Relaxed structures: Nb2Pd

Films of Nb2Pd with (100) faces were cut to different thicknesses. Each has the bulk's composition, and bare surfaces. The in-plane lattice was held at the bulk's, and all atoms relaxed.

The (100) surface of Nb2Pd (I4/mcm), 6.3 Å film, relaxed in r2SCAN (VASP):
12
Lattice="6.3722 0 0 0 5.1516 0 0 0 18.0646" pbc="T T F"
Nb 0.86 0 6.969
Nb 5.512 2.576 6.969
Pd 3.186 1.288 7.197
Pd 3.186 3.864 7.197
Nb 5.332 0 8.556
Nb 1.04 2.576 8.556
Nb 2.146 0 9.508
Nb 4.226 2.576 9.508
Pd 0 1.288 10.867
Pd 0 3.864 10.867
Nb 4.046 0 11.096
Nb 2.326 2.576 11.096

The (100) surface of Nb2Pd (I4/mcm), 6.3 Å film, relaxed in PBEsol (VASP):
12
Lattice="6.3236 0 0 0 5.1018 0 0 0 18.0646" pbc="T T F"
Nb 0.855 0 7.006
Nb 5.469 2.551 7.006
Pd 3.162 1.275 7.195
Pd 3.162 3.826 7.195
Nb 5.255 0 8.587
Nb 1.068 2.551 8.587
Nb 2.093 0 9.478
Nb 4.23 2.551 9.478
Pd 0 1.275 10.87
Pd 0 3.826 10.87
Nb 4.017 0 11.059
Nb 2.307 2.551 11.059

The (100) surface of Nb2Pd (I4/mcm), 9.5 Å film, relaxed in r2SCAN (VASP):
18
Lattice="6.3722 0 0 0 5.1516 0 0 0 21.2264" pbc="T T F"
Nb 0.819 0 7.034
Nb 5.554 2.576 7.034
Pd 3.186 1.288 7.157
Pd 3.186 3.864 7.157
Nb 5.181 0 8.505
Nb 1.191 2.576 8.505
Nb 2.276 0 9.567
Nb 4.097 2.576 9.567
Pd 0 1.288 10.613
Pd 0 3.864 10.613
Nb 4.097 0 11.66
Nb 2.276 2.576 11.66
Nb 1.191 0 12.722
Nb 5.181 2.576 12.722
Pd 3.186 1.288 14.07
Pd 3.186 3.864 14.07
Nb 5.554 0 14.193
Nb 0.819 2.576 14.193

The (100) surface of Nb2Pd (I4/mcm), 9.5 Å film, relaxed in PBEsol (VASP):
18
Lattice="6.3236 0 0 0 5.1018 0 0 0 21.2264" pbc="T T F"
Nb 0.802 0 7.078
Nb 5.522 2.551 7.078
Pd 3.162 1.275 7.173
Pd 3.162 3.826 7.173
Nb 5.115 0 8.538
Nb 1.208 2.551 8.538
Nb 2.263 0 9.572
Nb 4.06 2.551 9.572
Pd 0 1.275 10.613
Pd 0 3.826 10.613
Nb 4.06 0 11.655
Nb 2.263 2.551 11.655
Nb 1.208 0 12.688
Nb 5.115 2.551 12.688
Nb 5.522 0 14.149
Pd 3.162 1.275 14.054
Nb 0.802 2.551 14.149
Pd 3.162 3.826 14.054

The (100) surface of Nb2Pd (I4/mcm), 12.6 Å film, relaxed in r2SCAN (VASP):
24
Lattice="6.3722 0 0 0 5.1516 0 0 0 24.3882" pbc="T T F"
Nb 0.835 0 6.993
Nb 5.537 2.576 6.993
Pd 3.186 1.288 7.162
Pd 3.186 3.864 7.162
Nb 5.236 0 8.485
Nb 1.136 2.576 8.485
Nb 2.276 0 9.541
Nb 4.096 2.576 9.541
Pd 0 1.288 10.639
Pd 0 3.864 10.639
Nb 4.123 0 11.531
Nb 2.249 2.576 11.531
Nb 0.937 0 12.857
Nb 5.435 2.576 12.857
Pd 3.186 1.288 13.749
Pd 3.186 3.864 13.749
Nb 5.462 0 14.847
Nb 0.91 2.576 14.847
Nb 2.05 0 15.903
Nb 4.322 2.576 15.903
Pd 0 1.288 17.226
Pd 0 3.864 17.226
Nb 4.022 0 17.396
Nb 2.351 2.576 17.396

The (100) surface of Nb2Pd (I4/mcm), 12.6 Å film, relaxed in PBEsol (VASP):
24
Lattice="6.3236 0 0 0 5.1018 0 0 0 24.3882" pbc="T T F"
Nb 0.824 0 7.046
Nb 5.499 2.551 7.046
Pd 3.162 1.275 7.2
Pd 3.162 3.826 7.2
Nb 5.18 0 8.527
Nb 1.144 2.551 8.527
Nb 2.253 0 9.56
Nb 4.07 2.551 9.56
Pd 0 1.275 10.654
Pd 0 3.826 10.654
Nb 4.094 0 11.535
Nb 2.23 2.551 11.535
Nb 0.932 0 12.853
Nb 5.391 2.551 12.853
Pd 3.162 1.275 13.734
Pd 3.162 3.826 13.734
Nb 5.415 0 14.828
Nb 0.909 2.551 14.828
Nb 2.018 0 15.861
Nb 4.306 2.551 15.861
Pd 0 1.275 17.188
Pd 0 3.826 17.188
Nb 3.986 0 17.342
Nb 2.337 2.551 17.342
